Relaxed structures: P-3m1 PtS2(0001) on Cmc21 Ag2GeS3(110)

4 cells of PtS2(0001) on 1 of Ag2GeS3(110), with [1-100] along [001]; the film is strained by +4.4% and −4.1% in the plane and +0.4% along its normal. The learned potential PET-MAD placed the film on the substrate, for up to three pairs of terminations. DFT then relaxed up to 6 Å on each side of the interface, with the rest of the substrate held and the rest of the film rigid, and the same atoms of each slab alone.

The interface (16 Ag, 8 Ge, 20 Pt and 64 S atoms), relaxed in r2SCAN+rVV10:
108
Lattice="6.4303 0 0 0 6.8199 0 0 0 61.44" pbc="T T F"
S 1.047 5.343 6.649
S 3.907 2.997 6.769
Ge 2.972 4.814 7.377
Ag 6.252 3.343 7.58
S 3.999 6.16 8.715
Ag 3.219 1.787 8.9
Ag 0.101 5.963 8.958
S 0.703 1.652 9.198
Ag 3.211 4.986 10.804
Ge 0.177 2.712 11.024
S 4.262 2.639 11.126
S 0.716 4.818 11.118
S 1.06 1.642 12.842
S 3.93 6.287 12.883
Ge 3.397 1.574 12.956
Ag 6.422 6.16 13.183
S 3.93 2.637 14.776
Ag 6.422 2.433 15.031
Ag 3.207 5.096 14.963
S 0.715 4.892 15.218
Ag 3.207 1.369 16.811
Ge 0.181 5.955 17.038
S 0.715 1.242 17.111
S 4.275 5.887 17.152
S 1.06 4.874 18.848
S 3.93 2.7 18.888
Ge 3.397 4.806 18.962
Ag 6.422 2.572 19.188
S 3.93 5.869 20.781
Ag 3.207 1.508 20.969
Ag 6.422 5.666 21.036
S 0.715 1.305 21.223
Ag 3.207 4.602 22.817
Ge 0.181 2.368 23.043
S 0.715 4.475 23.116
S 4.275 2.3 23.157
S 1.059 1.277 24.851
S 3.969 5.961 24.851
Ge 3.4 1.24 24.975
Ag 0.019 5.715 25.245
S 3.891 2.283 26.822
Ag 6.394 2.204 27.003
Ag 3.403 4.814 26.996
S 0.884 4.565 27.294
Ag 3.091 0.575 28.519
Ge 6.241 5.965 28.539
S 0.711 0.992 29.105
S 4.323 5.396 29.281
S 2.342 1.985 31.948
S 5.564 3.668 31.949
S 5.539 0.287 31.976
S 2.318 5.388 31.952
Pt 3.454 0.274 33.191
Pt 0.243 1.978 33.197
Pt 3.459 3.685 33.181
Pt 0.238 5.387 33.19
S 1.359 0.268 34.416
S 4.58 1.98 34.404
S 1.376 3.689 34.406
S 4.575 5.39 34.408
S 5.804 0.275 37.054
S 2.589 1.98 37.054
S 5.804 3.685 37.054
S 2.589 5.39 37.054
Pt 3.704 0.277 38.282
Pt 0.489 1.982 38.282
Pt 3.704 3.687 38.282
Pt 0.489 5.392 38.282
S 1.605 0.277 39.508
S 4.82 1.982 39.508
S 1.605 3.687 39.508
S 4.82 5.391 39.508
S 5.804 0.275 42.169
S 2.589 1.98 42.169
S 5.804 3.685 42.169
S 2.589 5.39 42.169
Pt 3.704 0.277 43.397
Pt 0.489 1.982 43.397
Pt 3.704 3.687 43.397
Pt 0.489 5.392 43.397
S 1.605 0.277 44.624
S 4.82 1.982 44.624
S 1.605 3.687 44.624
S 4.82 5.391 44.624
S 5.804 0.275 47.284
S 2.589 1.98 47.284
S 5.804 3.685 47.284
S 2.589 5.39 47.284
Pt 3.704 0.277 48.513
Pt 0.489 1.982 48.513
Pt 3.704 3.687 48.513
Pt 0.489 5.392 48.513
S 1.605 0.277 49.739
S 4.82 1.982 49.739
S 1.605 3.687 49.739
S 4.82 5.391 49.739
S 6.028 0.276 52.36
S 2.813 1.98 52.36
S 6.028 3.685 52.36
S 2.813 5.39 52.36
Pt 3.941 0.276 53.576
Pt 0.726 1.981 53.576
Pt 3.941 3.686 53.576
Pt 0.726 5.391 53.576
S 1.851 0.276 54.813
S 5.066 1.981 54.813
S 1.851 3.686 54.813
S 5.066 5.391 54.813

The strained slab of P-3m1 PtS2(0001) alone (20 Pt and 40 S atoms), relaxed in r2SCAN+rVV10:
60
Lattice="6.4303 0 0 0 6.8199 0 0 0 35.84" pbc="T T F"
S 5.549 0.275 6.501
S 2.333 1.98 6.5
S 5.549 3.684 6.502
S 2.333 5.39 6.502
Pt 3.46 0.275 7.736
Pt 0.245 1.979 7.737
Pt 3.459 3.684 7.736
Pt 0.244 5.389 7.738
S 1.372 0.275 8.953
S 4.587 1.981 8.952
S 1.372 3.686 8.953
S 4.586 5.391 8.953
S 5.789 0.275 11.581
S 2.574 1.98 11.581
S 5.789 3.685 11.581
S 2.574 5.39 11.581
Pt 3.689 0.277 12.809
Pt 0.474 1.982 12.809
Pt 3.689 3.687 12.809
Pt 0.474 5.392 12.809
S 1.59 0.277 14.035
S 4.805 1.982 14.035
S 1.59 3.687 14.035
S 4.805 5.392 14.035
S 5.789 0.275 16.696
S 2.574 1.98 16.696
S 5.789 3.685 16.696
S 2.574 5.39 16.696
Pt 3.689 0.277 17.924
Pt 0.474 1.982 17.924
Pt 3.689 3.687 17.924
Pt 0.474 5.392 17.924
S 1.59 0.277 19.15
S 4.805 1.982 19.15
S 1.59 3.687 19.15
S 4.805 5.392 19.15
S 5.789 0.275 21.811
S 2.574 1.98 21.811
S 5.789 3.685 21.811
S 2.574 5.39 21.811
Pt 3.689 0.277 23.039
Pt 0.474 1.982 23.039
Pt 3.689 3.687 23.039
Pt 0.474 5.392 23.039
S 1.59 0.277 24.265
S 4.805 1.982 24.265
S 1.59 3.687 24.265
S 4.805 5.392 24.265
S 6.013 0.276 26.886
S 2.797 1.981 26.886
S 6.013 3.686 26.886
S 2.797 5.391 26.886
Pt 3.925 0.276 28.103
Pt 0.71 1.981 28.103
Pt 3.925 3.686 28.103
Pt 0.71 5.391 28.103
S 1.836 0.276 29.34
S 5.051 1.981 29.34
S 1.836 3.686 29.34
S 5.051 5.391 29.34
